Relaxed point defects in SiS2 (P-3m1)

Each is one defect in a periodic cell, named by the atoms that it adds and removes. Nearby atoms may have rearranged, and its site needn't be the most stable one. Unless it was free, the lattice is the bulk crystal's, which may come from another functional.

One interstitial Cu atom (CuS36Si18, charge +3, atomic moments summing to 1.5 μB), relaxed in r2SCAN+rVV10:
55
Lattice="9.8436 0 0 4.9218 8.5248 0 0 0 11.7876" pbc="T T T"
Si 6.559 0.105 0
Si 8.181 2.903 0.024
Si 3.339 5.683 0.004
Si 6.573 5.685 0.023
Si 9.889 5.746 0.079
S 3.314 1.946 1.311
S 6.573 1.943 1.328
S 9.867 1.886 1.307
S 4.943 4.768 1.327
S 11.532 4.774 1.347
S 9.866 7.649 1.348
S 13.186 7.649 1.326
S 6.532 7.652 1.311
S 8.211 4.773 1.351
Cu 9.832 0.028 2.928
S 1.582 0.883 4.534
S 4.905 0.873 4.512
S 8.234 0.881 4.548
S 3.243 3.751 4.509
S 6.559 3.753 4.506
S 9.827 3.759 4.527
S 4.899 6.647 4.547
S 8.195 6.583 4.532
S 11.456 6.582 4.546
Si 4.884 2.778 5.779
Si 8.199 2.841 5.832
Si 11.434 2.844 5.847
Si 6.586 5.622 5.835
Si 9.815 5.63 5.862
Si 13.04 5.613 5.861
Si 8.209 8.419 5.863
Si 11.404 8.423 5.877
Si 14.73 8.47 6.003
S 3.22 1.816 7.092
S 6.541 1.823 7.088
S 4.886 4.691 7.09
S 9.806 1.878 7.182
S 8.172 4.679 7.174
S 11.444 4.681 7.187
S 6.553 7.497 7.182
S 9.804 7.506 7.199
S 13.066 7.507 7.192
S 1.702 1.017 10.456
S 4.964 1.014 10.451
S 8.213 1.032 10.461
S 3.331 3.846 10.452
S 6.598 3.845 10.469
S 4.965 6.651 10.461
S 9.888 3.833 10.556
S 8.23 6.698 10.557
S 11.552 6.71 10.551
Si 0.034 0.058 11.643
Si 3.359 0.096 11.778
Si 1.74 2.917 11.774
Si 4.956 2.893 11.782

One interstitial Cu atom (CuS36Si18, charge +2, atomic moments summing to 0.8 μB), relaxed in r2SCAN+rVV10:
55
Lattice="9.8436 0 0 4.9218 8.5248 0 0 0 11.7876" pbc="T T T"
Si 6.569 0.107 0.004
Si 3.346 5.692 0.015
Si 6.597 5.712 0.005
Si 9.89 5.745 0.059
S 3.313 1.946 1.301
S 9.879 1.918 1.275
S 6.593 1.955 1.311
S 4.96 4.775 1.319
S 8.226 4.782 1.331
S 11.535 4.776 1.337
S 6.556 7.653 1.294
S 9.872 7.652 1.336
S 13.205 7.658 1.339
Cu 9.835 0.026 2.929
S 1.564 0.873 4.519
S 4.897 0.871 4.522
S 3.237 3.749 4.519
S 6.545 3.744 4.527
S 9.809 3.75 4.537
S 8.177 6.571 4.545
S 8.208 0.877 4.568
S 4.891 6.614 4.578
S 11.456 6.579 4.555
Si 4.881 2.778 5.798
Si 11.425 2.834 5.841
Si 8.173 2.816 5.854
Si 6.547 5.611 5.862
Si 9.81 5.625 5.865
Si 13.058 5.612 5.872
Si 8.201 8.417 5.855
Si 11.414 8.433 5.878
Si 14.72 8.46 5.991
S 3.205 1.807 7.092
S 6.522 1.826 7.123
S 4.878 4.663 7.136
S 9.804 1.865 7.184
S 8.166 4.675 7.173
S 11.441 4.672 7.181
S 6.546 7.502 7.189
S 9.8 7.507 7.191
S 13.063 7.503 7.206
S 1.707 1.021 10.439
S 4.969 1.016 10.455
S 8.223 1.025 10.455
S 3.331 3.854 10.462
S 6.603 3.852 10.471
S 9.892 3.862 10.507
S 4.966 6.662 10.462
S 8.248 6.698 10.523
S 11.566 6.718 10.552
Si 0.049 0.068 11.654
Si 3.353 0.089 11.769
Si 1.714 2.915 11.769
Si 4.96 2.899 11.779
Si 8.222 2.917 11.781
